Relaxed point defects in Bi3VO7 (P-1)

Each is one defect in a periodic cell, named by the atoms that it adds and removes. Nearby atoms may have rearranged, and its site needn't be the most stable one. Unless it was free, the lattice is the bulk crystal's, which may come from another functional.

O in place of one V atom (Bi24O57V7, charge +1, atomic moments summing to 1.8 μB), loosely relaxed in r2SCAN:
88
Lattice="5.5054 -8.5269 0.0891 5.9641 8.5668 0.0122 0.7191 2.1506 14.0241" pbc="T T T"
O 3.705 -2.624 0.695
O 9.693 -2.417 0.731
Bi 1.535 -1.122 0.68
Bi 7.184 -1.06 0.653
O 5.889 0.656 1.145
O 3.007 0.537 1.204
O 8.684 0.567 1.225
O 5.025 3.382 1.156
O 5.669 -7.968 1.315
O 4.795 -5.231 1.305
V 4.607 4.912 1.821
Bi 6.762 -6.27 1.933
V 4.346 -3.676 1.891
Bi 6.949 2.34 1.911
O 5.771 -2.959 2.543
O 5.975 5.438 2.722
O 2.076 -1.163 2.915
O 3.282 4.692 2.924
O 7.689 -1.007 3.013
Bi 4.1 -0.085 2.991
Bi 9.727 -0.062 3.021
O 3.243 -3.907 3.242
O 5.78 1.759 3.697
O 5.664 -6.621 3.948
O 2.994 1.498 3.856
O 8.804 1.662 3.869
Bi 7.244 -2.627 4.262
Bi 7.519 5.979 4.358
Bi 4.179 3.056 4.946
Bi 9.969 3.077 5.013
O 6.049 7.538 5.236
O 5.799 -1.115 5.33
O 8.841 -1.341 5.363
O 3.032 -1.122 5.421
Bi 6.974 0.94 5.47
Bi 1.384 1.089 5.536
O 2.289 2.93 5.976
O 7.814 3.145 6.107
V 4.742 6.879 6.211
V 4.433 -1.607 6.328
O 5.054 1.626 6.296
O 4.995 5.248 6.294
O 4.487 -3.262 6.415
O 10.818 1.691 6.633
O 7.631 5.528 7.627
O 1.419 0.349 7.722
V 7.688 3.874 7.721
O 7.92 -2.955 7.758
O 7.045 0.551 7.784
O 4.406 -0.908 7.948
O 10.029 -0.873 7.916
O 7.601 -4.159 8.198
Bi 5.107 1.292 8.541
Bi 11.001 0.968 8.645
O 6.297 3.356 8.672
O 9.059 3.421 8.674
O 3.085 3.796 8.934
Bi 2.289 -1.023 9.243
Bi 7.86 -0.76 9.221
O 5.813 -5.891 9.496
Bi 4.805 -4.017 9.684
O 9.232 0.811 9.938
Bi 5.004 4.931 9.861
O 6.333 8.313 10.147
O 3.283 0.606 10.229
O 6.305 0.301 10.348
O 4.48 3.264 11.004
Bi 2.378 2.364 11.051
Bi 8.046 2.385 11.054
O 3.259 -2.211 11.205
O 6.455 -3.508 11.276
O 9.047 -2.372 11.321
O 9.814 3.628 11.297
O 6.794 4.932 11.321
Bi 5.114 -0.12 12.197
V 7.641 -2.758 12.289
V 7.961 5.835 12.272
Bi 5.371 8.387 12.281
O 6.475 10.136 12.693
O 9.121 1.692 12.837
O 7.001 -1.294 12.915
O 3.496 1.643 12.856
O 6.27 1.552 12.893
O 7.201 7.264 12.883
Bi 4.943 3.268 13.391
Bi 10.627 3.329 13.438
O 2.565 4.646 13.435
O 8.508 4.841 13.559

O in place of one V atom (Bi24O57V7, charge -1, atomic moments summing to 1.8 μB), loosely relaxed in r2SCAN:
88
Lattice="5.5054 -8.5269 0.0891 5.9641 8.5668 0.0122 0.7191 2.1506 14.0241" pbc="T T T"
O 3.768 -2.544 0.645
O 9.57 -2.431 0.743
Bi 1.555 -1.111 0.704
Bi 7.185 -1.096 0.682
O 4.827 -5.187 1.186
O 3.038 0.502 1.176
O 5.884 0.643 1.155
O 5.077 3.418 1.198
O 5.699 -7.96 1.281
O 8.679 0.537 1.275
V 4.289 -3.683 1.834
V 4.545 4.931 1.83
Bi 6.769 -6.239 1.921
Bi 6.998 2.313 1.907
O 5.613 -3.012 2.714
O 5.83 5.588 2.767
O 2.069 -1.124 2.942
O 3.198 4.63 2.889
O 3.016 -3.992 2.967
O 7.695 -1.087 3.03
Bi 4.166 -0.06 2.968
Bi 9.722 -0.138 3.061
O 3.109 1.594 3.697
O 5.886 1.677 3.694
O 5.696 -6.541 3.826
O 8.854 1.598 3.928
Bi 7.226 -2.695 4.327
Bi 7.499 5.978 4.348
Bi 4.24 3.111 4.885
Bi 10.055 3.079 4.941
O 6.03 7.43 5.291
O 8.841 -1.444 5.359
O 3.132 -1.33 5.403
O 5.865 -1.148 5.406
Bi 7.009 0.937 5.503
Bi 1.466 1.136 5.473
O 2.301 3.086 5.761
O 7.834 3.113 6.114
O 5.045 1.623 6.264
V 4.722 6.802 6.268
V 4.507 -1.683 6.389
O 10.904 1.764 6.437
O 4.985 5.172 6.443
O 4.687 -3.322 6.581
O 7.746 5.479 7.626
V 7.739 3.825 7.725
O 1.428 0.47 7.783
O 7.076 0.651 7.841
O 7.983 -3.014 7.882
O 9.977 -0.914 7.914
O 4.415 -0.875 7.953
O 7.697 -4.273 8.136
Bi 5.087 1.309 8.516
Bi 10.954 1.112 8.615
O 9.113 3.324 8.661
O 6.33 3.367 8.687
O 3.152 3.66 8.912
Bi 2.201 -0.943 9.229
Bi 7.833 -0.741 9.266
O 5.899 -5.757 9.54
Bi 4.758 -3.982 9.729
Bi 4.993 4.932 9.793
O 3.252 0.636 10.247
O 9.131 0.705 10.209
O 6.317 8.354 10.193
O 6.224 0.306 10.344
Bi 2.364 2.411 11.037
O 4.501 3.295 11.008
Bi 7.977 2.327 11.115
O 8.961 -2.36 11.188
O 6.351 -3.431 11.331
O 3.248 -2.188 11.29
O 9.773 3.592 11.308
O 6.724 5.083 11.298
Bi 5.059 -0.115 12.204
Bi 5.364 8.386 12.198
V 7.624 -2.718 12.257
V 7.916 5.876 12.3
O 6.426 10.158 12.649
O 3.498 1.646 12.839
O 7.048 -1.239 12.911
O 6.265 1.548 12.873
O 9.077 1.708 12.903
O 7.193 7.311 12.951
O 2.631 4.668 13.345
Bi 4.945 3.267 13.376
Bi 10.597 3.318 13.43
O 8.423 4.802 13.551

O in place of one V atom (Bi24O57V7, charge -3), loosely relaxed in r2SCAN:
88
Lattice="5.5054 -8.5269 0.0891 5.9641 8.5668 0.0122 0.7191 2.1506 14.0241" pbc="T T T"
O 3.845 -2.513 0.642
Bi 1.564 -1.116 0.591
Bi 7.218 -1.086 0.68
O 9.528 -2.412 0.773
O 3.048 0.489 1.13
O 5.899 0.639 1.112
O 4.893 -5.162 1.16
O 5.083 3.434 1.184
O 5.734 -7.978 1.252
O 8.68 0.581 1.323
V 4.282 -3.704 1.819
V 4.51 4.92 1.824
Bi 6.864 -6.295 1.943
Bi 7.027 2.299 1.911
O 8.872 4.491 2.812
O 3.144 4.56 2.842
O 5.754 5.585 2.814
O 5.499 -3.055 2.865
O 2.081 -1.174 2.855
Bi 4.168 -0.106 2.913
O 7.746 -1.133 3.049
Bi 9.78 -0.129 3.039
O 3.109 1.559 3.617
O 5.897 1.596 3.69
O 5.69 -6.627 3.768
O 8.875 1.567 3.947
Bi 7.258 -2.729 4.348
Bi 7.505 5.96 4.283
Bi 4.264 3.066 4.84
Bi 10.097 3.084 4.881
O 6.046 7.38 5.227
O 3.161 -1.321 5.299
O 5.887 -1.186 5.405
O 8.804 -1.488 5.478
Bi 7.039 0.91 5.511
Bi 1.451 1.122 5.505
O 2.322 3.079 5.69
O 7.906 3.073 6.118
V 4.776 6.675 6.232
V 4.488 -1.699 6.338
O 5.055 1.595 6.256
O 5.023 5.023 6.285
O 10.948 1.84 6.365
O 4.601 -3.343 6.534
O 7.767 5.487 7.56
V 7.761 3.834 7.71
O 1.42 0.515 7.793
O 7.121 0.619 7.842
O 4.683 7.327 7.82
O 4.353 -0.855 7.873
O 7.836 -3.864 8.097
Bi 5.137 1.229 8.519
Bi 10.913 1.182 8.601
O 6.322 3.4 8.637
O 6.897 -2.989 8.722
O 9.083 3.355 8.714
O 3.128 3.972 9.025
Bi 2.162 -0.913 9.214
Bi 7.929 -0.827 9.256
O 5.961 -5.695 9.495
Bi 4.894 -3.889 9.697
Bi 5.026 4.948 9.767
O 3.231 0.703 10.141
O 6.147 -0.025 10.241
O 6.314 8.348 10.211
O 9.137 0.674 10.462
Bi 2.364 2.507 10.896
O 4.558 3.285 10.966
Bi 8.075 2.398 11.102
O 8.883 -2.376 11.206
O 9.827 3.637 11.338
O 3.224 -2.05 11.366
O 6.765 5.091 11.381
O 6.268 -3.49 11.548
Bi 5.305 8.449 12.136
Bi 5.091 -0.169 12.213
V 7.605 -2.718 12.337
V 7.912 5.953 12.368
O 6.408 10.208 12.597
O 6.295 1.532 12.798
O 3.513 1.646 12.781
O 7.056 -1.222 12.991
O 9.075 1.811 12.972
O 7.142 7.356 13.014
Bi 4.972 3.243 13.296
Bi 10.635 3.391 13.4
O 2.713 4.709 13.41
O 8.487 4.905 13.632

O in place of one V atom (Bi24O57V7, charge -5), loosely relaxed in r2SCAN:
88
Lattice="5.5054 -8.5269 0.0891 5.9641 8.5668 0.0122 0.7191 2.1506 14.0241" pbc="T T T"
Bi 1.488 -1.059 0.519
O 4.04 -2.478 0.742
Bi 7.204 -1.105 0.749
O 4.304 6.177 0.909
O 4.857 -5.206 1.078
O 5.714 -7.923 1.205
O 2.919 0.537 1.204
O 5.944 0.592 1.224
O 5.126 3.407 1.192
O 8.709 0.53 1.335
V 4.375 -3.758 1.846
Bi 7.025 2.294 1.942
Bi 6.903 -6.303 1.978
V 4.621 4.864 1.971
O 8.955 4.498 2.85
O 5.667 -3.324 2.909
O 1.962 -1.21 2.881
O 3.212 4.527 2.912
O 7.791 -1.164 3.057
Bi 4.001 -0.234 3.079
Bi 9.785 -0.195 3.052
O 5.858 5.292 3.086
O 3.097 1.561 3.707
O 5.702 -6.731 3.788
O 5.951 1.814 3.758
O 8.864 1.512 3.949
Bi 7.655 5.944 4.42
Bi 7.231 -2.64 4.483
O 5.722 -1.069 4.934
Bi 10.112 3.008 4.873
Bi 4.189 3.107 4.929
O 3.243 -1.101 5.167
O 8.901 -1.329 5.423
O 6.139 7.278 5.365
Bi 7.003 0.903 5.503
Bi 1.452 1.099 5.571
O 2.218 3.086 5.778
O 7.892 3.108 6.106
O 4.173 -3.298 6.313
V 4.563 -1.682 6.332
O 5.032 1.598 6.284
V 4.76 6.747 6.312
O 10.913 1.775 6.403
O 4.762 5.085 6.521
O 6.389 -1.946 6.953
O 7.565 5.504 7.566
V 7.803 3.861 7.696
O 4.079 -0.831 7.795
O 10.14 -1.034 7.943
O 1.389 0.49 7.86
O 7.213 0.71 7.866
O 6.393 -2.542 8.291
Bi 5.094 1.286 8.513
O 9.229 3.527 8.602
Bi 10.927 1.248 8.708
O 6.451 3.295 8.688
O 3.565 3.254 8.87
Bi 2.149 -0.947 9.239
Bi 7.836 -0.839 9.187
O 6.101 -5.578 9.449
Bi 4.942 4.733 9.586
Bi 4.86 -3.901 9.837
O 3.308 0.603 10.183
O 6.373 8.507 10.302
O 6.222 0.118 10.35
O 9.117 0.559 10.483
Bi 2.573 2.555 10.687
O 8.698 -2.673 10.999
O 6.869 5.337 11.116
Bi 8.012 2.206 11.203
O 4.754 3.338 11.167
O 9.863 3.397 11.279
O 3.434 -2.183 11.438
O 6.206 -3.649 11.761
Bi 5.12 -0.152 12.248
Bi 5.39 8.373 12.203
V 7.615 -2.814 12.336
V 7.975 5.911 12.285
O 3.596 1.631 12.84
O 6.425 10.121 12.765
O 7.157 -1.249 12.88
O 6.36 1.504 12.907
O 9.11 1.658 13.008
O 7.288 7.351 12.988
Bi 4.987 3.247 13.429
Bi 10.631 3.319 13.42
O 8.312 4.691 13.47
O 2.869 4.772 13.464

O in place of one V atom (Bi24O57V7, charge +2, atomic moments summing to 0.9 μB), loosely relaxed in r2SCAN:
88
Lattice="5.5054 -8.5269 0.0891 5.9641 8.5668 0.0122 0.7191 2.1506 14.0241" pbc="T T T"
Bi 7.173 -1.048 0.648
O 3.715 -2.641 0.685
O 9.734 -2.391 0.748
Bi 1.523 -1.129 0.653
O 5.884 0.674 1.135
O 2.988 0.565 1.219
O 8.671 0.573 1.208
O 5.038 3.425 1.171
O 5.668 -7.968 1.302
O 4.822 -5.223 1.344
Bi 6.794 -6.29 1.906
V 4.323 -3.678 1.906
Bi 6.937 2.352 1.93
V 4.591 4.935 1.852
O 5.698 -2.919 2.624
O 5.923 5.461 2.821
O 2.11 -1.211 2.888
O 3.217 4.697 2.89
O 7.667 -0.975 3.017
Bi 4.082 -0.103 2.983
Bi 9.726 -0.058 2.997
O 3.173 -3.945 3.219
O 5.72 1.809 3.712
O 8.804 1.671 3.845
O 5.694 -6.731 4.022
O 2.916 1.413 3.953
Bi 7.228 -2.591 4.25
Bi 7.525 5.954 4.341
Bi 4.11 3.008 4.98
Bi 9.965 3.067 5.003
O 6.138 7.676 5.207
O 8.9 -1.298 5.333
O 5.747 -1.068 5.314
O 2.93 -0.94 5.469
Bi 6.965 0.962 5.469
Bi 1.337 0.992 5.56
O 2.27 2.724 6.124
O 7.847 3.164 6.094
O 5.113 5.336 6.176
V 4.796 6.953 6.181
O 4.339 -3.185 6.289
V 4.362 -1.528 6.303
O 5.081 1.667 6.322
O 10.798 1.653 6.614
O 1.376 0.283 7.619
O 8.092 -2.965 7.744
V 7.72 3.865 7.729
O 7.661 5.52 7.691
O 7.055 0.548 7.77
O 4.418 -0.922 7.949
O 10.041 -0.884 7.902
O 7.698 -4.161 8.16
Bi 10.987 0.979 8.641
Bi 5.132 1.304 8.565
O 9.105 3.387 8.646
O 6.333 3.344 8.689
O 3.125 3.76 8.925
Bi 2.309 -1.029 9.244
Bi 7.862 -0.775 9.202
O 5.847 -5.89 9.457
Bi 4.81 -4.025 9.698
O 9.234 0.787 9.934
Bi 5.011 4.913 9.886
O 6.351 8.333 10.118
O 3.296 0.605 10.223
O 6.327 0.298 10.353
O 4.48 3.238 11.012
O 3.205 -2.265 11.09
Bi 2.374 2.35 11.052
Bi 8.037 2.353 11.059
O 6.432 -3.529 11.323
O 9.024 -2.403 11.313
O 9.823 3.59 11.29
O 6.75 4.878 11.421
Bi 5.124 -0.12 12.203
V 7.631 -2.762 12.306
V 7.961 5.825 12.265
Bi 5.372 8.385 12.287
O 6.481 10.127 12.693
O 9.124 1.671 12.836
O 7.235 7.281 12.841
O 7.006 -1.282 12.904
O 3.49 1.644 12.87
O 6.269 1.556 12.891
Bi 4.944 3.278 13.386
Bi 10.632 3.334 13.436
O 2.562 4.669 13.483
O 8.569 4.9 13.566

O in place of one V atom (Bi24O57V7, charge -2, atomic moments summing to 0.9 μB), loosely relaxed in r2SCAN:
88
Lattice="5.5054 -8.5269 0.0891 5.9641 8.5668 0.0122 0.7191 2.1506 14.0241" pbc="T T T"
O 3.774 -2.527 0.617
Bi 1.572 -1.132 0.66
Bi 7.242 -1.078 0.722
O 9.584 -2.399 0.771
O 3.044 0.479 1.147
O 5.913 0.646 1.134
O 4.866 -5.161 1.158
O 5.104 3.446 1.197
O 5.72 -7.973 1.252
O 8.713 0.577 1.305
V 4.267 -3.686 1.806
V 4.536 4.938 1.84
Bi 6.829 -6.269 1.925
Bi 7.025 2.309 1.927
O 5.532 -2.993 2.759
O 3.158 4.595 2.844
O 5.782 5.591 2.834
O 2.059 -1.145 2.914
O 8.906 4.535 2.866
O 7.766 -1.098 3.048
Bi 4.158 -0.078 2.951
Bi 9.824 -0.074 3.041
O 3.1 1.588 3.63
O 5.907 1.64 3.698
O 5.656 -6.625 3.751
O 8.856 1.601 3.931
Bi 7.227 -2.701 4.312
Bi 7.491 5.975 4.341
Bi 4.229 3.073 4.876
Bi 10.087 3.092 4.896
O 6.003 7.363 5.301
O 3.129 -1.283 5.361
O 5.865 -1.157 5.376
O 8.765 -1.525 5.493
Bi 7.041 0.925 5.506
Bi 1.436 1.089 5.485
O 2.288 3.039 5.758
O 7.885 3.097 6.114
V 4.493 -1.669 6.35
O 5.071 1.609 6.257
V 4.709 6.68 6.291
O 10.93 1.812 6.361
O 4.959 5.033 6.394
O 4.605 -3.315 6.522
O 7.732 5.486 7.579
V 7.763 3.834 7.717
O 1.421 0.497 7.768
O 8.028 -3.937 7.941
O 4.418 -0.859 7.91
O 7.127 0.674 7.865
O 10.024 -1.163 7.962
O 7.04 -3.162 8.387
Bi 5.113 1.288 8.521
Bi 10.925 1.174 8.587
O 6.359 3.382 8.69
O 9.128 3.375 8.677
O 3.184 3.895 8.891
Bi 2.177 -0.916 9.199
Bi 7.865 -0.765 9.278
O 5.992 -5.696 9.475
Bi 4.841 -3.957 9.726
Bi 5.076 4.945 9.826
O 3.217 0.678 10.186
O 6.323 8.318 10.209
O 6.153 0.165 10.29
O 9.067 0.625 10.404
Bi 2.328 2.444 10.991
O 4.525 3.29 10.981
Bi 8.006 2.332 11.142
O 8.924 -2.391 11.182
O 3.236 -2.138 11.307
O 9.813 3.578 11.298
O 6.739 5.065 11.398
O 6.305 -3.483 11.481
Bi 5.072 -0.147 12.208
Bi 5.367 8.416 12.158
V 7.626 -2.723 12.297
V 7.938 5.923 12.345
O 6.445 10.202 12.564
O 6.28 1.532 12.828
O 3.494 1.644 12.807
O 7.058 -1.228 12.927
O 9.087 1.778 12.956
O 7.201 7.349 12.989
Bi 4.954 3.248 13.332
Bi 10.621 3.374 13.403
O 2.698 4.704 13.392
O 8.516 4.879 13.593

O in place of one V atom (Bi24O57V7, charge -4, atomic moments summing to 0.9 μB), loosely relaxed in r2SCAN:
88
Lattice="5.5054 -8.5269 0.0891 5.9641 8.5668 0.0122 0.7191 2.1506 14.0241" pbc="T T T"
Bi 1.49 -1.062 0.535
O 3.967 -2.468 0.707
Bi 7.183 -1.099 0.728
O 4.299 6.176 0.889
O 4.841 -5.187 1.096
O 5.715 -7.911 1.203
O 2.938 0.542 1.221
O 5.915 0.586 1.246
O 5.107 3.408 1.188
O 8.7 0.524 1.317
V 4.348 -3.719 1.83
Bi 7.009 2.29 1.934
Bi 6.865 -6.267 1.959
V 4.627 4.875 1.957
O 5.66 -3.219 2.839
O 1.967 -1.167 2.929
O 8.958 4.541 2.872
O 3.219 4.557 2.917
Bi 3.998 -0.172 3.045
Bi 9.764 -0.195 3.048
O 7.755 -1.141 3.057
O 5.88 5.308 3.056
O 3.095 1.595 3.708
O 5.938 1.82 3.746
O 5.699 -6.692 3.776
O 8.859 1.523 3.924
Bi 7.251 -2.684 4.424
Bi 7.611 5.955 4.422
Bi 10.104 3.025 4.864
Bi 4.185 3.116 4.959
O 5.752 -1.125 5.104
O 3.179 -1.088 5.284
O 8.883 -1.359 5.403
O 6.103 7.275 5.415
Bi 7.02 0.914 5.479
Bi 1.439 1.121 5.551
O 2.219 3.089 5.785
O 7.879 3.092 6.102
O 4.215 -3.334 6.274
V 4.499 -1.697 6.303
O 5.038 1.585 6.263
V 4.71 6.752 6.344
O 10.907 1.794 6.398
O 4.74 5.092 6.571
O 6.525 -2.344 7.034
O 7.589 5.481 7.584
V 7.797 3.837 7.7
O 7.174 0.606 7.822
O 4.261 -0.957 7.868
O 1.436 0.509 7.86
O 10.034 -1.005 7.971
O 6.816 -2.869 8.215
Bi 5.093 1.259 8.5
O 9.211 3.482 8.611
Bi 10.963 1.313 8.676
O 6.433 3.26 8.675
O 3.553 3.23 8.86
Bi 2.145 -0.941 9.26
Bi 7.89 -0.764 9.297
O 6.105 -5.525 9.414
Bi 4.909 4.726 9.545
Bi 4.837 -3.887 9.849
O 3.331 0.585 10.216
O 6.402 8.537 10.313
O 6.244 0.244 10.379
O 9.101 0.63 10.414
Bi 2.558 2.548 10.678
O 8.732 -2.613 11.018
O 6.861 5.347 11.088
Bi 7.985 2.271 11.219
O 4.714 3.361 11.162
O 9.892 3.397 11.268
O 3.425 -2.205 11.434
O 6.211 -3.601 11.699
Bi 5.087 -0.107 12.233
Bi 5.425 8.356 12.225
V 7.613 -2.787 12.32
V 7.96 5.89 12.274
O 6.43 10.111 12.804
O 7.145 -1.238 12.877
O 6.339 1.537 12.911
O 3.575 1.662 12.852
O 9.104 1.663 12.984
O 7.28 7.331 13.003
Bi 4.968 3.29 13.412
Bi 10.626 3.311 13.424
O 8.277 4.639 13.43
O 2.831 4.764 13.446

O in place of one V atom (Bi24O57V7, charge -6, atomic moments summing to 0.9 μB), loosely relaxed in r2SCAN:
88
Lattice="5.5054 -8.5269 0.0891 5.9641 8.5668 0.0122 0.7191 2.1506 14.0241" pbc="T T T"
Bi 1.535 -1.046 0.49
O 3.734 -2.614 0.596
O 9.709 -2.399 0.82
Bi 7.352 -1.097 0.897
O 2.972 0.551 1.146
O 5.13 3.363 1.063
O 5.73 -7.883 1.222
O 4.901 -5.123 1.233
O 6.019 0.606 1.227
O 8.775 0.618 1.361
V 4.33 -3.635 1.84
V 4.528 4.813 1.807
Bi 7.024 2.343 1.901
Bi 6.938 -6.263 2.002
O 5.642 -2.833 2.639
O 3.103 4.427 2.671
O 1.918 -1.154 2.796
O 3.094 -3.922 3.037
O 5.711 5.282 2.951
Bi 4.001 -0.226 3.065
Bi 9.93 0.025 3.075
O 7.938 -1.044 3.163
O 3.08 1.569 3.691
O 5.916 1.847 3.692
O 5.702 -6.579 3.833
O 8.914 1.629 4.003
Bi 7.518 6.002 4.363
Bi 7.112 -2.612 4.482
Bi 4.208 3.146 4.876
O 3.201 -1.155 4.998
O 5.708 -1.04 5.06
Bi 10.039 3.169 5.093
O 5.896 7.361 5.327
Bi 6.985 0.871 5.419
Bi 1.434 1.158 5.539
O 8.619 -1.491 5.791
O 2.279 3.085 5.793
O 5.531 -3.306 6.096
V 4.329 -2.033 6.21
O 5.055 1.672 6.213
O 7.819 3.07 6.15
O 9.001 5.307 6.28
V 4.658 6.712 6.402
O 10.948 1.817 6.489
O 4.843 5.045 6.518
O 4.244 -1.169 7.67
O 7.18 0.452 7.721
V 7.858 4.024 7.669
O 1.469 0.461 7.866
O 7.21 5.568 8.042
O 10.135 -1.115 8.07
Bi 5.194 1.303 8.42
O 9.277 3.67 8.526
Bi 11.039 1.279 8.744
O 6.577 3.15 8.656
O 3.742 3.186 8.814
Bi 2.207 -0.982 9.258
Bi 7.892 -0.791 9.302
O 6.224 -5.554 9.381
O 6.425 -2.292 9.392
Bi 5.142 4.706 9.527
Bi 5.035 -3.87 9.931
O 3.478 0.57 10.19
O 6.485 8.494 10.32
O 6.432 0.517 10.378
O 9.172 0.597 10.532
Bi 2.75 2.552 10.655
O 8.865 -2.693 11.005
O 4.877 3.319 11.147
O 6.922 5.396 11.101
Bi 7.978 2.214 11.299
O 9.969 3.339 11.272
O 3.519 -2.227 11.504
O 6.35 -3.851 11.836
Bi 5.136 -0.071 12.114
Bi 5.409 8.382 12.218
V 7.714 -2.835 12.287
V 8.015 5.919 12.304
O 7.157 -1.281 12.726
O 3.648 1.656 12.79
O 6.463 10.126 12.762
O 6.383 1.477 12.986
O 9.174 1.64 13.048
O 7.339 7.354 13.018
Bi 5.072 3.258 13.445
Bi 10.703 3.32 13.386
O 8.278 4.651 13.451
O 2.975 4.895 13.5

O in place of one Bi atom (Bi23O57V8, charge +1), loosely relaxed in r2SCAN:
88
Lattice="5.5054 -8.5269 0.0891 5.9641 8.5668 0.0122 0.7191 2.1506 14.0241" pbc="T T T"
Bi 7.256 -1.094 0.612
O 3.683 -2.387 0.789
O 9.623 -2.445 0.771
Bi 1.776 -1.135 0.777
O 4.262 -5.117 0.982
O 3.181 0.494 1.225
O 5.954 0.654 1.179
O 5.167 3.454 1.231
O 8.71 0.496 1.263
O 5.685 -7.826 1.643
V 4.131 -3.719 1.849
Bi 7.124 2.319 1.88
V 4.633 4.953 1.874
O 6.233 -6.828 2.412
O 5.965 5.652 2.745
O 5.551 -3.293 2.781
O 7.526 -1.1 3.035
Bi 4.216 -0.066 3.017
O 3.358 4.717 3.03
O 2.217 -1.129 3.051
Bi 9.583 -0.271 3.114
O 8.822 4.55 3.05
O 5.775 -6.902 3.707
O 5.882 1.903 3.729
O 8.833 1.565 3.885
O 3.165 1.424 4.169
Bi 7.139 -2.747 4.273
Bi 7.503 5.943 4.348
Bi 4.358 3.057 4.906
Bi 9.937 3.099 4.958
O 6.086 7.541 5.293
O 8.857 -1.354 5.357
O 5.717 -1.128 5.364
Bi 7.026 0.856 5.545
O 2.918 -1.112 5.644
Bi 1.442 0.89 5.564
O 2.19 3.012 6.118
O 8 3.077 6.132
O 10.927 1.706 6.276
V 4.74 6.901 6.264
O 4.429 -3.323 6.394
V 4.39 -1.652 6.402
O 5.182 1.729 6.36
O 5.008 5.269 6.416
O 7.408 -3.053 7.547
O 1.516 0.59 7.698
V 7.506 -4.686 7.782
O 7.129 0.598 7.815
V 7.779 3.757 7.795
O 7.856 5.401 7.809
O 10.081 -0.839 7.92
O 4.46 -0.978 8.015
Bi 10.91 1.237 8.633
Bi 5.172 1.32 8.604
O 6.364 3.329 8.748
O 3.383 3.504 8.659
O 6.126 -5.176 8.773
O 9.1 3.193 8.752
Bi 7.863 -0.827 9.242
Bi 2.228 -0.85 9.28
Bi 4.59 -3.694 9.64
Bi 4.893 4.857 9.815
O 9.201 0.611 10.197
O 3.477 0.525 10.336
O 6.567 8.83 10.293
O 6.44 0.443 10.393
O 6.168 -2.536 10.76
Bi 8.222 2.291 11.09
O 4.484 3.259 11.08
O 9.075 6.135 11.075
O 8.88 -2.466 11.207
Bi 2.448 2.316 11.177
O 10.3 3.41 11.166
O 6.435 5.37 11.424
V 7.365 -2.673 12.028
Bi 5.199 -0.112 12.136
V 7.841 5.868 12.279
Bi 5.528 8.451 12.3
O 7.216 -4.224 12.729
O 3.571 1.639 12.887
O 6.357 1.57 12.892
O 9.273 1.625 12.857
O 6.589 10.178 12.933
O 7.029 -1.322 13.031
O 7.464 7.39 13.009
Bi 10.772 3.389 13.425
O 8.309 4.635 13.379
Bi 5.109 3.261 13.498

O in place of one Bi atom (Bi23O57V8, charge -1), loosely relaxed in r2SCAN:
88
Lattice="5.5054 -8.5269 0.0891 5.9641 8.5668 0.0122 0.7191 2.1506 14.0241" pbc="T T T"
Bi 7.252 -1.082 0.638
O 9.547 -2.471 0.758
Bi 1.697 -1.067 0.815
O 4.185 -5.092 0.893
O 3.794 -2.324 0.858
O 3.17 0.502 1.204
O 5.944 0.668 1.21
O 8.716 0.507 1.29
O 5.171 3.456 1.256
O 5.622 -7.886 1.526
V 4.156 -3.714 1.83
Bi 7.133 2.34 1.878
V 4.645 4.974 1.86
O 6.155 -6.82 2.348
O 5.993 5.734 2.644
O 5.58 -3.422 2.814
O 7.549 -1.123 3.027
Bi 4.17 -0.025 3.02
O 8.813 4.597 3.001
O 2.142 -1.037 3.09
Bi 9.636 -0.244 3.13
O 3.435 4.742 3.075
O 5.595 -6.973 3.681
O 5.991 1.962 3.762
O 8.798 1.566 3.89
O 3.203 1.581 3.986
Bi 7.17 -2.75 4.298
Bi 7.509 5.943 4.341
Bi 10.031 3.045 4.877
Bi 4.407 3.058 4.89
O 6.05 7.462 5.327
O 8.836 -1.35 5.374
O 5.794 -1.182 5.387
Bi 1.452 0.887 5.504
O 3.038 -1.32 5.566
Bi 7.058 0.871 5.562
O 2.146 3.108 6.095
O 7.978 3.063 6.14
O 5.131 1.62 6.321
O 10.899 1.68 6.258
V 4.706 6.885 6.304
V 4.474 -1.733 6.423
O 4.594 -3.394 6.523
O 4.934 5.257 6.52
O 7.488 -2.987 7.596
O 7.823 5.424 7.713
V 7.507 -4.635 7.762
O 1.497 0.584 7.8
V 7.756 3.778 7.763
O 10.082 -0.818 7.947
O 7.136 0.608 7.853
O 4.438 -0.972 8.01
Bi 5.142 1.272 8.591
Bi 10.937 1.267 8.595
O 3.358 3.456 8.649
O 6.109 -5.117 8.737
O 6.315 3.347 8.684
O 9.053 3.256 8.784
Bi 2.166 -0.835 9.288
Bi 7.867 -0.798 9.297
Bi 4.59 -3.676 9.651
Bi 4.88 4.834 9.745
O 3.444 0.526 10.346
O 9.183 0.622 10.291
O 6.538 8.833 10.336
O 6.344 0.384 10.386
O 6.247 -2.59 10.728
Bi 8.305 2.371 11.124
O 4.489 3.265 11.062
O 3.245 -2.4 11.215
Bi 2.449 2.323 11.158
O 10.329 3.404 11.163
O 6.564 5.359 11.192
O 8.934 -2.482 11.297
V 7.39 -2.688 12.043
Bi 5.16 -0.118 12.164
V 7.844 5.847 12.246
Bi 5.468 8.469 12.276
O 7.218 -4.232 12.768
O 6.333 1.56 12.91
O 3.547 1.659 12.878
O 9.284 1.654 12.9
O 7.016 -1.33 13.024
O 7.365 7.32 13.002
O 6.593 10.15 12.968
O 8.193 4.572 13.342
Bi 5.104 3.246 13.487
Bi 10.849 3.401 13.542
